Relaxed structures from a DFT study of the etch step *AlH + *H → AlH2(g) (the Al is an adatom, and takes H from the terrace) on Al(111) with 0.9 H per nm² on its terrace

They can include metastable forms and reference structures, such as a clean host or a free molecule. Learned potentials proposed many of the starting structures, and made any amorphous part.

A slab (Al65H2), relaxed in r2SCAN+rVV10 with the first 32 atoms held:
67
Lattice="11.281 0 0 -5.6405 9.7696 0 0 0 22.5" pbc="T T F"
Al 0 1.628 6
Al 2.82 1.628 6
Al 5.641 1.628 6
Al 8.461 1.628 6
Al -1.41 4.071 6
Al 1.41 4.071 6
Al 4.23 4.071 6
Al 7.051 4.071 6
Al -2.82 6.513 6
Al 0 6.513 6
Al 2.82 6.513 6
Al 5.641 6.513 6
Al -4.23 8.956 6
Al -1.41 8.956 6
Al 1.41 8.956 6
Al 4.23 8.956 6
Al 1.41 0.814 8.303
Al 4.23 0.814 8.303
Al 7.051 0.814 8.303
Al 9.871 0.814 8.303
Al 0 3.257 8.303
Al 2.82 3.257 8.303
Al 5.64 3.257 8.303
Al 8.461 3.257 8.303
Al -1.41 5.699 8.303
Al 1.41 5.699 8.303
Al 4.23 5.699 8.303
Al 7.051 5.699 8.303
Al -2.82 8.141 8.303
Al 0 8.141 8.303
Al 2.82 8.141 8.303
Al 5.641 8.141 8.303
Al 5.645 0.002 10.572
Al 4.227 2.445 10.567
Al 7.052 2.438 10.572
Al 9.866 2.425 10.58
Al 1.403 2.45 10.582
Al -2.815 4.913 10.614
Al 0.003 4.883 10.592
Al 2.81 4.888 10.582
Al 5.639 4.891 10.569
Al -4.203 7.312 10.601
Al -1.431 7.308 10.614
Al 1.423 7.341 10.58
Al 4.244 7.335 10.576
Al -2.826 9.768 10.569
Al 2.826 9.766 10.576
Al 5.641 9.755 10.576
Al -0.007 1.573 12.869
Al 2.826 1.622 12.865
Al 5.636 1.631 12.882
Al 8.441 1.593 12.885
Al -1.471 3.974 12.877
Al 7.026 4.048 12.866
Al 4.239 4.069 12.866
Al 2.865 6.547 12.87
Al 5.641 6.506 12.865
Al 0.056 6.616 12.877
Al -4.225 8.958 12.865
Al -1.403 8.988 12.865
Al 1.43 8.99 12.884
Al 4.238 8.951 12.892
Al 1.467 4.038 12.955
Al -2.849 6.531 13.146
H 1.314 4.127 14.705
H -2.746 6.469 14.762
Al -0.193 4.998 14.957

A slab (Al65H2), relaxed in r2SCAN+rVV10 with the first 32 atoms held:
67
Lattice="11.281 0 0 -5.6405 9.7696 0 0 0 22.5" pbc="T T F"
Al 0 1.628 6
Al 2.82 1.628 6
Al 5.641 1.628 6
Al 8.461 1.628 6
Al -1.41 4.071 6
Al 1.41 4.071 6
Al 4.23 4.071 6
Al 7.051 4.071 6
Al -2.82 6.513 6
Al 0 6.513 6
Al 2.82 6.513 6
Al 5.641 6.513 6
Al -4.23 8.956 6
Al -1.41 8.956 6
Al 1.41 8.956 6
Al 4.23 8.956 6
Al 1.41 0.814 8.303
Al 4.23 0.814 8.303
Al 7.051 0.814 8.303
Al 9.871 0.814 8.303
Al 0 3.257 8.303
Al 2.82 3.257 8.303
Al 5.64 3.257 8.303
Al 8.461 3.257 8.303
Al -1.41 5.699 8.303
Al 1.41 5.699 8.303
Al 4.23 5.699 8.303
Al 7.051 5.699 8.303
Al -2.82 8.141 8.303
Al 0 8.141 8.303
Al 2.82 8.141 8.303
Al 5.641 8.141 8.303
Al 0.002 0.002 10.572
Al 8.459 0.001 10.571
Al 1.41 2.449 10.585
Al 7.053 2.448 10.566
Al 9.864 2.448 10.581
Al 4.241 2.479 10.611
Al 0.002 4.882 10.583
Al 2.842 4.857 10.636
Al 5.621 4.878 10.601
Al 8.449 4.896 10.576
Al -4.229 7.325 10.581
Al -1.417 7.321 10.584
Al 1.407 7.322 10.572
Al 4.233 7.32 10.57
Al -2.819 9.766 10.569
Al -0.003 9.764 10.572
Al -0.087 1.606 12.898
Al 2.897 1.585 12.856
Al 5.679 1.609 12.86
Al 8.438 1.622 12.88
Al -1.457 4.091 12.869
Al 1.38 4.136 12.944
Al 7.062 4.075 12.87
Al -2.824 6.529 12.891
Al -0.016 6.529 12.876
Al 2.822 6.537 12.861
Al 5.645 6.539 12.87
Al -4.235 8.94 12.865
Al -1.398 8.939 12.891
Al 1.41 8.948 12.88
Al 4.218 8.959 12.886
Al 4.289 4.087 13.19
H 1.401 4.011 14.719
H 4.181 4.068 14.805
Al 1.466 2.298 14.953

A slab (Al65H2), relaxed in r2SCAN+rVV10 with the first 32 atoms held:
67
Lattice="11.281 0 0 -5.6405 9.7696 0 0 0 22.5" pbc="T T F"
Al 0 1.628 6
Al 2.82 1.628 6
Al 5.641 1.628 6
Al 8.461 1.628 6
Al -1.41 4.071 6
Al 1.41 4.071 6
Al 4.23 4.071 6
Al 7.051 4.071 6
Al -2.82 6.513 6
Al 0 6.513 6
Al 2.82 6.513 6
Al 5.641 6.513 6
Al -4.23 8.956 6
Al -1.41 8.956 6
Al 1.41 8.956 6
Al 4.23 8.956 6
Al 1.41 0.814 8.303
Al 4.23 0.814 8.303
Al 7.051 0.814 8.303
Al 9.871 0.814 8.303
Al 0 3.257 8.303
Al 2.82 3.257 8.303
Al 5.64 3.257 8.303
Al 8.461 3.257 8.303
Al -1.41 5.699 8.303
Al 1.41 5.699 8.303
Al 4.23 5.699 8.303
Al 7.051 5.699 8.303
Al -2.82 8.141 8.303
Al 0 8.141 8.303
Al 2.82 8.141 8.303
Al 5.641 8.141 8.303
Al 8.455 0.005 10.57
Al 11.275 0.002 10.567
Al 1.404 2.426 10.553
Al 4.219 2.426 10.577
Al 7.044 2.441 10.572
Al 9.866 2.446 10.578
Al -2.819 4.89 10.572
Al -0.002 4.887 10.602
Al 2.805 4.896 10.624
Al 5.634 4.884 10.605
Al -4.23 7.335 10.573
Al -1.418 7.339 10.57
Al 1.414 7.31 10.614
Al 4.219 7.325 10.584
Al -2.82 9.764 10.58
Al -0.007 9.757 10.589
Al -0.013 1.625 12.894
Al 2.809 1.59 12.884
Al 5.647 1.601 12.893
Al 8.455 1.637 12.897
Al 1.385 3.987 12.871
Al 4.195 3.986 12.904
Al -1.432 4.062 12.879
Al 7.057 4.064 12.883
Al -2.797 6.522 12.897
Al -0.049 6.547 12.881
Al 5.725 6.577 12.89
Al -4.21 8.984 12.88
Al -1.406 8.96 12.909
Al 1.415 8.956 12.883
Al 4.245 9.009 12.857
Al 2.86 6.576 13.028
H 1.232 5.598 13.747
H 3.039 6.5 14.804
Al 4.497 5.567 14.987

A molecule (AlH2, net moment 1 μB), relaxed in r2SCAN+rVV10:
3
AlH2
Al 0.322 0.088 -0.436
H 0.821 0.44 1.04
H -1.143 -0.527 -0.604

A slab (Al65H2), relaxed in r2SCAN+rVV10 with the first 32 atoms held:
67
Lattice="11.281 0 0 -5.6405 9.7696 0 0 0 22.5" pbc="T T F"
Al 0 1.628 6
Al 2.82 1.628 6
Al 5.641 1.628 6
Al 8.461 1.628 6
Al -1.41 4.071 6
Al 1.41 4.071 6
Al 4.23 4.071 6
Al 7.051 4.071 6
Al -2.82 6.513 6
Al 0 6.513 6
Al 2.82 6.513 6
Al 5.641 6.513 6
Al -4.23 8.956 6
Al -1.41 8.956 6
Al 1.41 8.956 6
Al 4.23 8.956 6
Al 1.41 0.814 8.303
Al 4.23 0.814 8.303
Al 7.051 0.814 8.303
Al 9.871 0.814 8.303
Al 0 3.257 8.303
Al 2.82 3.257 8.303
Al 5.64 3.257 8.303
Al 8.461 3.257 8.303
Al -1.41 5.699 8.303
Al 1.41 5.699 8.303
Al 4.23 5.699 8.303
Al 7.051 5.699 8.303
Al -2.82 8.141 8.303
Al 0 8.141 8.303
Al 2.82 8.141 8.303
Al 5.641 8.141 8.303
Al 8.462 0.005 10.574
Al -1.407 2.445 10.577
Al 1.413 2.432 10.582
Al 4.224 2.44 10.571
Al 7.054 2.445 10.576
Al -2.817 4.888 10.577
Al 0.002 4.885 10.636
Al 2.808 4.901 10.617
Al 5.645 4.885 10.574
Al -4.234 7.333 10.581
Al -1.419 7.335 10.583
Al 1.418 7.31 10.618
Al 4.217 7.32 10.573
Al -5.638 9.764 10.581
Al -2.825 9.766 10.586
Al -0.006 9.767 10.571
Al -0.016 1.601 12.897
Al 2.831 1.6 12.894
Al 5.643 1.631 12.878
Al 8.458 1.638 12.893
Al 1.418 3.972 12.929
Al -1.425 4.064 12.91
Al 4.25 4.056 12.876
Al 7.055 4.071 12.889
Al -2.849 6.518 12.897
Al 5.646 6.507 12.877
Al -0.078 6.569 12.931
Al -4.241 8.95 12.9
Al -1.427 8.979 12.891
Al 1.407 8.981 12.876
Al 4.225 8.966 12.877
Al 2.864 6.542 13.024
H 2.718 6.445 14.798
Al 1.235 5.59 14.974
H 0.911 5.411 16.516

A slab (Al65H2), relaxed in r2SCAN+rVV10 with the first 32 atoms held:
67
Lattice="11.281 0 0 -5.6405 9.7696 0 0 0 22.5" pbc="T T F"
Al 0 1.628 6
Al 2.82 1.628 6
Al 5.641 1.628 6
Al 8.461 1.628 6
Al -1.41 4.071 6
Al 1.41 4.071 6
Al 4.23 4.071 6
Al 7.051 4.071 6
Al -2.82 6.513 6
Al 0 6.513 6
Al 2.82 6.513 6
Al 5.641 6.513 6
Al -4.23 8.956 6
Al -1.41 8.956 6
Al 1.41 8.956 6
Al 4.23 8.956 6
Al 1.41 0.814 8.303
Al 4.23 0.814 8.303
Al 7.051 0.814 8.303
Al 9.871 0.814 8.303
Al 0 3.257 8.303
Al 2.82 3.257 8.303
Al 5.64 3.257 8.303
Al 8.461 3.257 8.303
Al -1.41 5.699 8.303
Al 1.41 5.699 8.303
Al 4.23 5.699 8.303
Al 7.051 5.699 8.303
Al -2.82 8.141 8.303
Al 0 8.141 8.303
Al 2.82 8.141 8.303
Al 5.641 8.141 8.303
Al 5.636 0.01 10.566
Al 8.465 0.01 10.566
Al -1.407 2.442 10.571
Al 1.41 2.429 10.567
Al 4.227 2.442 10.571
Al 7.051 2.451 10.58
Al -2.824 4.891 10.575
Al 0.004 4.895 10.606
Al 2.815 4.895 10.607
Al 5.644 4.891 10.575
Al -4.23 7.335 10.587
Al -1.405 7.328 10.581
Al 1.41 7.319 10.616
Al 4.226 7.328 10.58
Al -5.636 9.762 10.588
Al -2.824 9.763 10.588
Al 1.411 9.005 12.84
Al -0.013 1.599 12.885
Al 2.833 1.599 12.885
Al 5.643 1.643 12.89
Al 8.459 1.643 12.89
Al 1.41 3.975 12.906
Al -1.43 4.061 12.865
Al 4.25 4.061 12.865
Al 7.051 4.072 12.895
Al -2.831 6.513 12.89
Al 5.651 6.513 12.889
Al -4.23 8.95 12.907
Al -1.41 8.972 12.883
Al 4.231 8.971 12.883
Al -0.033 6.556 13.004
Al 2.853 6.555 13.004
H 0.153 6.502 14.821
H 2.668 6.503 14.822
Al 1.412 5.37 15.064

A slab (Al65H2), relaxed in r2SCAN+rVV10 with the first 32 atoms held:
67
Lattice="11.281 0 0 -5.6405 9.7696 0 0 0 22.5" pbc="T T F"
Al 0 1.628 6
Al 2.82 1.628 6
Al 5.641 1.628 6
Al 8.461 1.628 6
Al -1.41 4.071 6
Al 1.41 4.071 6
Al 4.23 4.071 6
Al 7.051 4.071 6
Al -2.82 6.513 6
Al 0 6.513 6
Al 2.82 6.513 6
Al 5.641 6.513 6
Al -4.23 8.956 6
Al -1.41 8.956 6
Al 1.41 8.956 6
Al 4.23 8.956 6
Al 1.41 0.814 8.303
Al 4.23 0.814 8.303
Al 7.051 0.814 8.303
Al 9.871 0.814 8.303
Al 0 3.257 8.303
Al 2.82 3.257 8.303
Al 5.64 3.257 8.303
Al 8.461 3.257 8.303
Al -1.41 5.699 8.303
Al 1.41 5.699 8.303
Al 4.23 5.699 8.303
Al 7.051 5.699 8.303
Al -2.82 8.141 8.303
Al 0 8.141 8.303
Al 2.82 8.141 8.303
Al 5.641 8.141 8.303
Al -1.409 2.441 10.582
Al 4.23 2.437 10.579
Al 7.054 2.441 10.579
Al 1.414 2.451 10.585
Al -2.815 4.892 10.584
Al 0.01 4.882 10.584
Al 2.816 4.887 10.606
Al 5.646 4.888 10.579
Al -4.224 7.33 10.582
Al -1.415 7.33 10.578
Al 1.418 7.32 10.585
Al 4.225 7.319 10.585
Al -5.631 9.764 10.584
Al -2.82 9.763 10.582
Al -0.003 9.761 10.585
Al 2.822 9.768 10.582
Al -0.046 6.54 12.841
Al -0.002 1.619 12.893
Al 2.826 1.604 12.866
Al 5.663 1.605 12.894
Al 8.468 1.624 12.898
Al 4.317 4.02 12.895
Al -1.424 4.069 12.89
Al 7.082 4.063 12.894
Al -2.828 6.516 12.897
Al 5.664 6.52 12.866
Al -4.23 8.955 12.894
Al -1.416 8.961 12.897
Al 1.405 8.968 12.89
Al 4.237 8.961 12.893
Al 1.35 4.058 12.99
Al 2.801 6.57 12.991
H 1.488 4.2 14.806
H 2.746 6.38 14.807
Al 3.103 4.72 15.052
